Relaxed surfaces of Zr3InN (Cmcm)

Miller indices refer to the conventional cell with roughly a = 3.4 Å, b = 12.0 Å, c = 9.3 Å. A slab's termination, or an adsorbate's site, needn't be the most stable one. Unless it was free, the lattice is the bulk crystal's, which may come from another functional.

A (130) slab (6 In, 6 N and 18 Zr atoms), relaxed in r2SCAN:
30
Lattice="7.8308 0 0 0 9.1877 0 0 0 21.4034" pbc="T T F"
In 2.283 6.891 7.403
Zr 7.718 4.901 7.827
Zr 7.718 8.881 7.827
In 1.261 2.297 8.105
Zr 5.286 6.891 8.079
N 5.69 0.041 8.246
N 5.69 4.553 8.246
Zr 3.597 0.412 8.569
Zr 3.597 4.181 8.569
Zr 6.109 2.297 8.759
In 0.155 6.891 9.872
Zr 3.105 6.891 10.339
Zr 5.71 5.052 10.614
Zr 5.71 8.729 10.614
N 3.446 0 10.702
N 3.446 4.594 10.702
Zr 1.181 0.459 10.79
Zr 1.181 4.135 10.79
Zr 3.786 2.297 11.064
In 6.737 2.297 11.531
Zr 0.783 6.891 12.645
Zr 3.294 5.006 12.835
Zr 3.294 8.775 12.835
N 1.201 4.635 13.158
N 1.201 9.147 13.158
Zr 1.606 2.297 13.325
In 5.63 6.891 13.298
Zr 7.004 0.307 13.577
Zr 7.004 4.287 13.577
In 4.609 2.297 14

A (130) slab with O added as an adsorbate (6 In, 6 N, 1 O and 18 Zr atoms), relaxed in r2SCAN with the first 16 atoms held:
31
Lattice="7.8308 0 0 0 9.1877 0 0 0 21.4034" pbc="T T F"
In 2.283 6.891 6.153
Zr 7.718 4.901 6.577
Zr 7.718 8.881 6.577
Zr 5.286 6.891 6.829
In 1.261 2.297 6.855
N 5.69 0.041 6.996
N 5.69 4.553 6.996
Zr 3.597 0.412 7.319
Zr 3.597 4.181 7.319
Zr 6.109 2.297 7.509
In 0.155 6.891 8.622
Zr 3.105 6.891 9.089
Zr 5.71 5.052 9.364
Zr 5.71 8.729 9.364
N 3.446 0 9.452
N 3.446 4.594 9.452
Zr 1.194 0.46 9.561
Zr 1.194 4.137 9.562
Zr 3.768 2.298 9.717
In 6.715 2.298 10.279
Zr 0.79 6.895 11.419
Zr 3.352 5.021 11.591
Zr 3.352 8.765 11.591
N 1.25 4.656 11.893
N 1.251 9.136 11.893
Zr 1.683 2.3 12.096
In 5.717 6.894 12.135
Zr 7.133 0.476 12.505
Zr 7.133 4.126 12.502
In 4.575 2.3 12.615
O 0.006 2.302 13.329

A (130) slab with O added as an adsorbate (6 In, 6 N, 1 O and 18 Zr atoms), relaxed in r2SCAN with the first 16 atoms held:
31
Lattice="7.8308 0 0 0 9.1877 0 0 0 21.4034" pbc="T T F"
In 2.283 6.891 6.153
Zr 7.718 4.901 6.577
Zr 7.718 8.881 6.577
Zr 5.286 6.891 6.829
In 1.261 2.297 6.855
N 5.69 0.041 6.996
N 5.69 4.553 6.996
Zr 3.597 0.412 7.319
Zr 3.597 4.181 7.319
Zr 6.109 2.297 7.509
In 0.155 6.891 8.622
Zr 3.105 6.891 9.089
Zr 5.71 5.052 9.364
Zr 5.71 8.729 9.364
N 3.446 0 9.452
N 3.446 4.594 9.452
Zr 1.207 0.46 9.542
Zr 1.207 4.133 9.542
Zr 3.809 2.296 9.832
In 6.752 2.297 10.245
Zr 0.848 6.892 11.484
Zr 3.284 5.114 11.656
Zr 3.285 8.667 11.655
N 1.161 0.087 11.852
N 1.163 4.502 11.851
In 5.773 6.888 11.913
Zr 1.635 2.294 12.074
Zr 6.968 0.345 12.301
Zr 6.973 4.246 12.305
O 2.579 6.889 12.59
In 4.6 2.294 12.758

A (130) slab with CO added as an adsorbate (1 C, 6 In, 6 N, 1 O and 18 Zr atoms), relaxed in r2SCAN with the first 16 atoms held:
32
Lattice="7.8308 0 0 0 9.1877 0 0 0 21.4034" pbc="T T F"
In 2.283 6.891 6.153
Zr 7.718 4.901 6.577
Zr 7.718 8.881 6.577
Zr 5.286 6.891 6.829
In 1.261 2.297 6.855
N 5.69 0.041 6.996
N 5.69 4.553 6.996
Zr 3.597 0.412 7.319
Zr 3.597 4.181 7.319
Zr 6.109 2.297 7.509
In 0.155 6.891 8.622
Zr 3.105 6.891 9.089
Zr 5.71 5.052 9.364
Zr 5.71 8.729 9.364
N 3.446 0 9.452
N 3.446 4.594 9.452
Zr 1.198 4.127 9.543
Zr 1.205 0.473 9.555
Zr 3.833 2.299 9.778
In 6.762 2.31 10.255
Zr 0.79 6.896 11.404
Zr 3.301 4.994 11.594
Zr 3.306 8.793 11.596
N 1.207 4.642 11.841
N 1.208 9.132 11.882
In 5.649 6.873 12.011
Zr 1.508 2.275 12.219
Zr 6.989 0.361 12.416
Zr 7.034 4.265 12.438
In 4.504 2.282 12.773
C 7.373 2.114 13.5
O 0.066 3.14 14.107

A (130) slab (8 In, 8 N and 24 Zr atoms), relaxed in RPBE:
40
Lattice="7.9085 0 0 0 9.2849 0 0 0 24.0498" pbc="T T F"
In 2.304 6.964 7.449
Zr 7.799 5.002 7.905
Zr 7.799 8.926 7.905
Zr 5.32 6.964 8.009
N 5.723 0.018 8.137
N 5.723 4.625 8.137
In 1.237 2.321 8.194
Zr 3.588 0.387 8.574
Zr 6.077 2.321 8.567
Zr 3.588 4.255 8.574
In 0.192 6.964 10.088
Zr 5.758 4.981 10.451
Zr 3.25 6.964 10.472
Zr 5.758 8.947 10.451
N 3.543 0.018 10.785
N 3.543 4.624 10.785
Zr 1.34 0.393 11.001
Zr 1.34 4.249 11.001
Zr 3.927 2.321 11.059
In 6.945 2.321 11.364
In 5.816 6.964 12.686
Zr 3.512 5.036 13.049
Zr 0.925 6.964 12.991
Zr 3.512 8.892 13.049
N 1.309 4.661 13.265
N 1.309 9.267 13.265
Zr 7.003 0.338 13.599
Zr 1.602 2.321 13.578
Zr 7.003 4.304 13.599
In 4.66 2.321 13.962
Zr 1.263 5.03 15.476
Zr 6.684 6.964 15.483
Zr 1.263 8.897 15.476
N 7.038 4.66 15.913
In 3.615 6.964 15.856
N 7.038 9.267 15.913
Zr 7.441 2.321 16.04
Zr 4.962 0.359 16.144
Zr 4.962 4.283 16.144
In 2.548 2.321 16.601

A (130) slab with O added as an adsorbate (8 In, 8 N, 1 O and 24 Zr atoms), relaxed in RPBE with the first 20 atoms held:
41
Lattice="7.9085 0 0 0 9.2849 0 0 0 24.0498" pbc="T T F"
In 2.304 6.964 6.199
Zr 7.799 5.002 6.655
Zr 7.799 8.926 6.655
Zr 5.32 6.964 6.759
N 5.723 0.018 6.887
In 1.237 2.321 6.944
N 5.723 4.625 6.887
Zr 3.588 0.387 7.324
Zr 6.077 2.321 7.317
Zr 3.588 4.255 7.324
In 0.192 6.964 8.838
Zr 5.758 4.981 9.201
Zr 3.25 6.964 9.222
Zr 5.758 8.947 9.201
N 3.543 0.018 9.535
N 3.543 4.624 9.535
Zr 1.34 0.393 9.751
Zr 3.927 2.321 9.809
Zr 1.34 4.249 9.751
In 6.945 2.321 10.114
In 5.814 6.964 11.471
Zr 0.944 6.964 11.734
Zr 3.513 5.032 11.774
Zr 3.513 8.895 11.774
N 1.312 4.664 12.013
N 1.312 9.264 12.013
Zr 1.583 2.321 12.238
Zr 7.024 0.338 12.368
Zr 7.024 4.305 12.368
In 4.641 2.321 12.748
Zr 1.338 5.039 14.219
Zr 1.338 8.888 14.219
Zr 6.722 6.964 14.252
N 7.121 4.68 14.643
N 7.121 9.247 14.643
In 3.718 6.964 14.701
Zr 7.543 2.321 14.817
Zr 5.113 0.513 15.118
Zr 5.113 4.129 15.118
In 2.546 2.321 15.185
O 5.788 2.321 16.002

A (130) slab with O added as an adsorbate (8 In, 8 N, 1 O and 24 Zr atoms), relaxed in RPBE with the first 20 atoms held:
41
Lattice="7.9085 0 0 0 9.2849 0 0 0 24.0498" pbc="T T F"
In 2.304 6.964 6.199
Zr 7.799 5.002 6.655
Zr 7.799 8.926 6.655
Zr 5.32 6.964 6.759
N 5.723 0.018 6.887
In 1.237 2.321 6.944
N 5.723 4.625 6.887
Zr 3.588 0.387 7.324
Zr 6.077 2.321 7.317
Zr 3.588 4.255 7.324
In 0.192 6.964 8.838
Zr 5.758 4.981 9.201
Zr 3.25 6.964 9.222
Zr 5.758 8.947 9.201
N 3.543 0.018 9.535
N 3.543 4.624 9.535
Zr 1.34 0.393 9.751
Zr 3.927 2.321 9.809
Zr 1.34 4.249 9.751
In 6.945 2.321 10.114
In 5.808 6.964 11.492
Zr 0.935 6.964 11.706
Zr 3.502 5.024 11.797
Zr 3.502 8.904 11.797
N 1.32 4.663 12.058
N 1.32 9.265 12.058
Zr 1.616 2.322 12.347
Zr 7.035 0.343 12.357
Zr 7.035 4.3 12.357
In 4.673 2.322 12.674
Zr 1.279 5.128 14.303
Zr 1.279 8.799 14.302
In 3.792 6.964 14.393
Zr 6.763 6.965 14.364
N 6.992 0.081 14.625
N 6.992 4.56 14.624
Zr 7.477 2.321 14.815
Zr 4.927 0.401 14.877
Zr 4.927 4.242 14.878
O 0.677 6.963 15.289
In 2.54 2.322 15.37

A (130) slab with CO added as an adsorbate (1 C, 8 In, 8 N, 1 O and 24 Zr atoms), relaxed in RPBE with the first 20 atoms held:
42
Lattice="7.9085 0 0 0 9.2849 0 0 0 24.0498" pbc="T T F"
In 2.304 6.964 6.199
Zr 7.799 5.002 6.655
Zr 7.799 8.926 6.655
Zr 5.32 6.964 6.759
N 5.723 0.018 6.887
In 1.237 2.321 6.944
N 5.723 4.625 6.887
Zr 3.588 0.387 7.324
Zr 6.077 2.321 7.317
Zr 3.588 4.255 7.324
In 0.192 6.964 8.838
Zr 5.758 4.981 9.201
Zr 3.25 6.964 9.222
Zr 5.758 8.947 9.201
N 3.543 0.018 9.535
N 3.543 4.624 9.535
Zr 1.34 0.393 9.751
Zr 3.927 2.321 9.809
Zr 1.34 4.249 9.751
In 6.945 2.321 10.114
In 5.803 6.965 11.465
Zr 0.949 6.965 11.745
Zr 3.505 5.027 11.778
Zr 3.516 8.915 11.773
N 1.306 4.645 12.024
N 1.309 9.272 12.013
Zr 7.016 0.336 12.339
Zr 1.622 2.315 12.29
Zr 7.018 4.308 12.337
In 4.678 2.343 12.719
Zr 1.283 5.003 14.234
Zr 6.714 6.982 14.23
Zr 1.281 8.919 14.222
In 3.648 6.955 14.516
N 7.049 4.665 14.594
N 7.062 9.243 14.633
Zr 7.354 2.284 14.865
Zr 4.958 0.425 15.015
Zr 5.002 4.279 15.076
In 2.45 2.276 15.347
C 5.248 2.177 16.161
O 5.487 3.225 16.907
